Relaxed structures: I-42d CdSnP2(100) on Fd-3m C(100)

1 cell of CdSnP2(100) on 10 of C(100), with [010] along [01-3]; the film is strained by −2.7% and −4.8% in the plane and +4.4% along its normal. The learned potential PET-MAD placed the film on the substrate, for up to three pairs of terminations. DFT then relaxed up to 6 Å on each side of the interface, with the rest of the substrate held and the rest of the film rigid, and the same atoms of each slab alone.

The interface (160 C, 16 Cd, 20 H, 32 P and 16 Sn atoms), relaxed in r2SCAN+rVV10:
244
Lattice="2.5165 5.0329 0 -10.0658 5.0329 0 0 0 53.76" pbc="T T F"
H -0.246 1.26 7.165
H -5.279 3.776 7.165
H -2.762 3.776 7.165
H -0.246 3.776 7.165
H -7.795 6.293 7.165
H -5.279 6.293 7.165
H -2.762 6.293 7.165
H -0.246 6.293 7.165
H -7.795 8.809 7.165
H -5.279 8.809 7.165
H -1.362 1.256 7.93
H -6.395 3.772 7.93
H -3.878 3.772 7.93
H -1.362 3.772 7.93
H 1.155 3.772 7.93
H -8.911 6.288 7.93
H -6.395 6.288 7.93
H -3.878 6.288 7.93
H -1.362 6.288 7.93
H -6.395 8.805 7.93
C -2.368 1.259 8.182
C 0.149 1.259 8.182
C -7.401 3.776 8.182
C -4.884 3.776 8.182
C -2.368 3.775 8.182
C 0.148 3.775 8.182
C -7.401 6.292 8.182
C -4.884 6.292 8.182
C -2.368 6.292 8.182
C -7.401 8.808 8.182
C -2.522 2.517 9.017
C -0.005 2.517 9.017
C -7.555 5.034 9.017
C -5.038 5.034 9.017
C -2.522 5.034 9.017
C -0.005 5.034 9.017
C 2.511 5.034 9.017
C -7.555 7.55 9.017
C -5.038 7.55 9.017
C -2.522 7.55 9.017
C -3.776 2.517 9.916
C -1.26 2.517 9.916
C 1.257 2.517 9.916
C -8.809 5.033 9.916
C -6.293 5.033 9.916
C -3.776 5.033 9.916
C -1.26 5.033 9.916
C 1.257 5.033 9.916
C -6.293 7.55 9.916
C -3.776 7.55 9.916
C -1.258 1.258 10.799
C -6.291 3.775 10.799
C -3.774 3.775 10.799
C -1.258 3.775 10.799
C 1.259 3.774 10.799
C -8.807 6.291 10.799
C -6.291 6.291 10.799
C -3.774 6.291 10.799
C -1.258 6.291 10.799
C -6.291 8.807 10.799
C -2.517 1.258 11.687
C 0 1.258 11.687
C -7.549 3.774 11.687
C -5.033 3.774 11.687
C -2.517 3.774 11.687
C 0 3.774 11.687
C -7.55 6.291 11.687
C -5.033 6.291 11.687
C -2.517 6.291 11.687
C -7.55 8.807 11.687
C 0 0 12.573
C -5.033 2.517 12.573
C -2.517 2.517 12.573
C 0 2.517 12.573
C -7.549 5.033 12.573
C -5.033 5.033 12.573
C -2.517 5.033 12.573
C 0 5.033 12.573
C -7.549 7.549 12.573
C -5.033 7.549 12.573
C -3.775 2.517 13.463
C -1.258 2.517 13.463
C 1.258 2.517 13.463
C -8.808 5.033 13.463
C -6.291 5.033 13.463
C -3.775 5.033 13.463
C -1.258 5.033 13.463
C 1.258 5.033 13.463
C -6.291 7.549 13.463
C -3.775 7.549 13.463
C -1.258 1.258 14.352
C -6.291 3.775 14.352
C -3.775 3.775 14.352
C -1.258 3.775 14.352
C 1.258 3.775 14.352
C -8.808 6.291 14.352
C -6.291 6.291 14.352
C -3.775 6.291 14.352
C -1.258 6.291 14.352
C -6.291 8.808 14.352
C -2.516 1.258 15.242
C 0 1.258 15.242
C -7.549 3.775 15.242
C -5.033 3.775 15.242
C -2.517 3.775 15.242
C 0 3.775 15.242
C -7.549 6.291 15.242
C -5.033 6.291 15.242
C -2.517 6.291 15.242
C -7.549 8.808 15.242
C 0 0 16.132
C -5.033 2.517 16.132
C -2.517 2.517 16.132
C 0 2.517 16.132
C -7.549 5.033 16.132
C -5.033 5.033 16.132
C -2.517 5.033 16.132
C 0 5.033 16.132
C -7.549 7.549 16.132
C -5.033 7.549 16.132
C -3.775 2.517 17.021
C -1.258 2.517 17.021
C 1.258 2.517 17.021
C -8.808 5.033 17.021
C -6.291 5.033 17.021
C -3.775 5.033 17.021
C -1.258 5.033 17.021
C 1.258 5.033 17.021
C -6.291 7.549 17.021
C -3.775 7.549 17.021
C -1.263 1.249 17.908
C -6.283 3.774 17.906
C -3.777 3.773 17.909
C -1.263 3.771 17.901
C 1.256 3.764 17.922
C -8.808 6.299 17.921
C -6.284 6.296 17.902
C -3.771 6.293 17.912
C -1.265 6.293 17.906
C -6.293 8.819 17.916
C -0.009 1.251 18.828
C -5.029 3.747 18.817
C -0.012 3.742 18.798
C -7.534 3.805 18.779
C -2.523 3.79 18.782
C -7.535 6.322 18.797
C -5.026 6.278 18.788
C -2.52 6.313 18.821
C -0.011 6.27 18.773
C -7.547 8.813 18.839
C -2.536 2.512 19.608
C -5.026 7.568 19.613
C -0.039 2.493 19.725
C -5.031 4.957 19.686
C -0.024 4.966 19.657
C 2.498 5.041 19.735
C -7.518 5.107 19.666
C -2.519 5.097 19.691
C -7.52 7.553 19.734
C -5.025 2.518 19.782
C -3.688 2.518 20.623
C -1.363 2.491 20.559
C -6.283 5.03 20.605
C -3.761 5.026 20.611
C -1.264 5.031 20.567
C 1.19 5.013 20.608
C -8.739 5.084 20.597
C -6.192 7.571 20.573
C -3.834 7.569 20.643
C -8.808 7.529 20.654
C -4.252 6.289 21.297
C -1.711 1.238 21.381
C -6.685 3.807 21.449
C -1.6 3.76 21.389
C -5.801 6.296 21.384
C -0.842 6.274 21.414
C -5.932 8.849 21.394
C -3.385 3.774 21.452
C 1.231 3.759 21.531
C -8.787 6.294 21.464
P -0.293 3.743 22.732
P -7.294 8.873 22.686
Cd -5.061 3.626 23.163
Sn -0.286 1.285 23.264
Cd -1.68 5.878 23.521
Sn -6.661 6.623 23.511
P -4.598 7.826 24.726
P -3.318 4.376 24.982
P 0.438 5.673 25.049
P -8.562 6.511 25.134
Sn -2.651 2.498 26.536
Cd 1.154 3.638 26.459
Cd -7.659 4.628 26.517
Sn -3.954 6.21 26.527
P -2.04 6.82 27.995
P -0.795 3.04 28.07
P -5.8 5.57 28.071
P -7.071 9.337 28.14
Sn -0.172 1.171 29.607
Cd -5.157 3.655 29.615
Cd -1.434 4.953 29.615
Sn -6.426 7.439 29.608
P -8.331 6.82 31.08
P -3.297 4.304 31.224
P 0.491 5.57 31.156
P -4.569 8.073 31.155
Sn -2.651 2.406 32.693
Cd 1.134 3.655 32.7
Cd -7.725 4.953 32.7
Sn -3.947 6.204 32.691
P -0.795 3.04 34.24
P -5.8 5.57 34.24
P -2.04 6.82 34.164
P -7.071 9.337 34.309
Sn -0.172 1.171 35.776
Cd -5.157 3.655 35.784
Cd -1.434 4.953 35.784
Sn -6.426 7.439 35.777
P -8.331 6.82 37.249
P 0.491 5.57 37.325
P -4.569 8.073 37.324
P -3.297 4.304 37.393
Sn -2.651 2.406 38.862
Cd 1.134 3.655 38.869
Cd -7.725 4.953 38.869
Sn -3.947 6.204 38.86
P -2.04 6.82 40.334
P -0.795 3.04 40.409
P -5.8 5.57 40.41
P -7.071 9.337 40.478
Cd -1.382 4.997 41.896
Sn -6.454 7.436 41.943
Sn -0.204 1.13 41.972
Cd -5.19 3.635 41.973
P -3.24 4.367 43.408
P 0.407 5.769 43.541
P -8.341 6.792 43.502
P -4.619 7.971 43.502
Cd 0.334 3.543 44.656
Cd -7.113 5.025 44.879
Sn -3.747 6.18 45.049
Sn -2.377 2.755 45.106
P -4.612 2.662 46.507
P -5.287 4.753 46.604

The slab of Fd-3m C(100) alone (160 C and 20 H atoms), relaxed in r2SCAN+rVV10:
180
Lattice="2.5165 5.0329 0 -10.0658 5.0329 0 0 0 28" pbc="T T F"
H -0.246 1.26 6.861
H -5.279 3.776 6.861
H -2.762 3.776 6.861
H -0.246 3.776 6.861
H -7.795 6.293 6.861
H -5.279 6.293 6.861
H -2.762 6.293 6.861
H -0.246 6.293 6.861
H -7.795 8.809 6.861
H -5.279 8.809 6.861
H -1.362 1.256 7.626
H -6.395 3.772 7.626
H -3.878 3.772 7.626
H -1.362 3.772 7.626
H 1.155 3.772 7.626
H -8.911 6.288 7.626
H -6.395 6.288 7.626
H -3.878 6.288 7.626
H -1.362 6.288 7.626
H -6.395 8.805 7.626
C -2.368 1.259 7.878
C 0.149 1.259 7.878
C -7.401 3.776 7.878
C -4.884 3.776 7.878
C -2.368 3.775 7.878
C 0.148 3.775 7.878
C -7.401 6.292 7.878
C -4.884 6.292 7.878
C -2.368 6.292 7.878
C -7.401 8.808 7.878
C -2.522 2.517 8.713
C -0.005 2.517 8.713
C -7.555 5.034 8.713
C -5.038 5.034 8.713
C -2.522 5.034 8.713
C -0.005 5.034 8.713
C 2.511 5.034 8.713
C -7.555 7.55 8.713
C -5.038 7.55 8.713
C -2.522 7.55 8.713
C -3.776 2.517 9.612
C -1.26 2.517 9.612
C 1.257 2.517 9.612
C -8.809 5.033 9.612
C -6.293 5.033 9.612
C -3.776 5.033 9.612
C -1.26 5.033 9.612
C 1.257 5.033 9.612
C -6.293 7.55 9.612
C -3.776 7.55 9.612
C -1.258 1.258 10.495
C -6.291 3.775 10.495
C -3.774 3.775 10.495
C -1.258 3.775 10.495
C 1.259 3.774 10.495
C -8.807 6.291 10.495
C -6.291 6.291 10.495
C -3.774 6.291 10.495
C -1.258 6.291 10.495
C -6.291 8.807 10.495
C -2.517 1.258 11.383
C 0 1.258 11.383
C -7.549 3.774 11.383
C -5.033 3.774 11.383
C -2.517 3.774 11.383
C 0 3.774 11.383
C -7.55 6.291 11.383
C -5.033 6.291 11.383
C -2.517 6.291 11.383
C -7.55 8.807 11.383
C 0 0 12.269
C -5.033 2.517 12.269
C -2.517 2.517 12.269
C 0 2.517 12.269
C -7.549 5.033 12.269
C -5.033 5.033 12.269
C -2.517 5.033 12.269
C 0 5.033 12.269
C -7.549 7.549 12.269
C -5.033 7.549 12.269
C -3.775 2.517 13.159
C -1.258 2.517 13.159
C 1.258 2.517 13.159
C -8.808 5.033 13.159
C -6.291 5.033 13.159
C -3.775 5.033 13.159
C -1.258 5.033 13.159
C 1.258 5.033 13.159
C -6.291 7.549 13.159
C -3.775 7.549 13.159
C -1.258 1.258 14.049
C -6.291 3.775 14.049
C -3.775 3.775 14.049
C -1.258 3.775 14.049
C 1.258 3.775 14.049
C -8.808 6.291 14.049
C -6.291 6.291 14.049
C -3.775 6.291 14.049
C -1.258 6.291 14.049
C -6.291 8.808 14.049
C -2.516 1.258 14.938
C 0 1.258 14.938
C -7.549 3.775 14.938
C -5.033 3.775 14.938
C -2.517 3.775 14.938
C 0 3.775 14.938
C -7.549 6.291 14.938
C -5.033 6.291 14.938
C -2.517 6.291 14.938
C -7.549 8.808 14.938
C 0 0 15.828
C -5.033 2.517 15.828
C -2.517 2.517 15.828
C 0 2.517 15.828
C -7.549 5.033 15.828
C -5.033 5.033 15.828
C -2.517 5.033 15.828
C 0 5.033 15.828
C -7.549 7.549 15.828
C -5.033 7.549 15.828
C -3.775 2.517 16.718
C -1.258 2.517 16.718
C 1.258 2.517 16.718
C -8.808 5.033 16.718
C -6.291 5.033 16.718
C -3.775 5.033 16.718
C -1.258 5.033 16.718
C 1.258 5.033 16.718
C -6.291 7.549 16.718
C -3.775 7.549 16.718
C -1.258 1.258 17.614
C -6.291 3.775 17.613
C -3.778 3.777 17.596
C -1.249 3.764 17.62
C 1.253 3.787 17.617
C -8.81 6.294 17.595
C -6.283 6.279 17.619
C -3.781 6.303 17.616
C -1.255 6.288 17.597
C -6.287 8.805 17.594
C 0.005 1.299 18.504
C -2.521 3.749 18.464
C -5.03 3.817 18.503
C -7.554 6.266 18.464
C -2.511 6.317 18.461
C -0.002 6.251 18.509
C -7.543 8.834 18.459
C -5.035 8.767 18.506
C 0.005 3.772 18.568
C -5.029 6.287 18.568
C -2.522 5.032 19.27
C -7.552 7.55 19.27
C 0.014 0.088 19.355
C -2.542 2.428 19.363
C -5.022 2.607 19.355
C -7.576 4.944 19.363
C 0.016 2.531 19.486
C -5.017 5.046 19.487
C -0.023 5.02 19.477
C -5.056 7.536 19.476
C -3.784 2.514 20.301
C -8.816 5.029 20.302
C -3.679 5.043 20.315
C -1.36 5.025 20.304
C 1.326 5.083 20.349
C -6.392 7.542 20.307
C -8.71 7.556 20.313
C -3.708 7.599 20.35
C -1.297 2.466 20.37
C -6.332 4.981 20.369
C -3.225 3.76 20.989
C -1.844 3.754 20.976
C 1.841 3.797 20.987
C -8.261 6.274 20.991
C -6.879 6.269 20.974
C -3.197 6.315 20.992
C -1.819 6.302 20.98
C -6.847 8.819 20.985
C -1.413 1.242 21.177
C -6.448 3.758 21.177

The strained slab of I-42d CdSnP2(100) alone (16 Cd, 32 P and 16 Sn atoms), relaxed in r2SCAN+rVV10:
64
Lattice="2.5165 5.0329 0 -10.0658 5.0329 0 0 0 38.4" pbc="T T F"
P 0.222 3.109 6.845
P -7.753 8.88 6.944
Sn -0.009 1.026 8.423
Sn -6.523 7.028 8.357
Cd -1.087 4.38 8.583
Cd -5.533 4.393 8.754
P -3.262 4.337 9.905
P -4.725 8.016 9.89
P 0.542 5.688 9.951
P -8.321 6.726 10.056
Sn -2.663 2.457 11.484
Cd 1.149 3.707 11.46
Cd -7.693 4.851 11.548
Sn -3.904 6.246 11.453
P -0.776 3.052 13.028
P -5.782 5.582 13.029
P -2.022 6.832 12.953
P -7.053 9.35 13.097
Sn -0.154 1.183 14.564
Cd -5.139 3.667 14.572
Cd -1.416 4.965 14.572
Sn -6.408 7.451 14.565
P -8.313 6.832 16.037
P 0.509 5.582 16.113
P -4.551 8.085 16.112
P -3.279 4.316 16.182
Sn -2.633 2.418 17.65
Sn -3.929 6.216 17.648
Cd 1.152 3.667 17.657
Cd -7.707 4.965 17.657
P -2.022 6.832 19.122
P -0.776 3.052 19.197
P -5.782 5.582 19.198
P -7.053 9.35 19.266
Sn -0.154 1.183 20.733
Cd -5.139 3.667 20.742
Cd -1.416 4.965 20.741
Sn -6.408 7.451 20.735
P -8.313 6.832 22.206
P 0.509 5.582 22.282
P -4.551 8.085 22.282
P -3.279 4.316 22.351
Sn -2.633 2.418 23.819
Cd 1.152 3.667 23.826
Cd -7.707 4.965 23.826
Sn -3.929 6.216 23.818
P -2.022 6.832 25.291
P -0.776 3.052 25.366
P -5.782 5.582 25.367
P -7.053 9.35 25.436
Sn -0.186 1.142 26.93
Cd -5.172 3.647 26.931
Cd -1.364 5.009 26.853
Sn -6.436 7.448 26.9
P -3.222 4.379 28.365
P 0.425 5.781 28.499
P -8.323 6.804 28.46
P -4.601 7.983 28.459
Cd 0.352 3.555 29.614
Cd -7.095 5.037 29.836
Sn -3.729 6.192 30.007
Sn -2.359 2.767 30.063
P -4.594 2.674 31.464
P -5.269 4.765 31.561
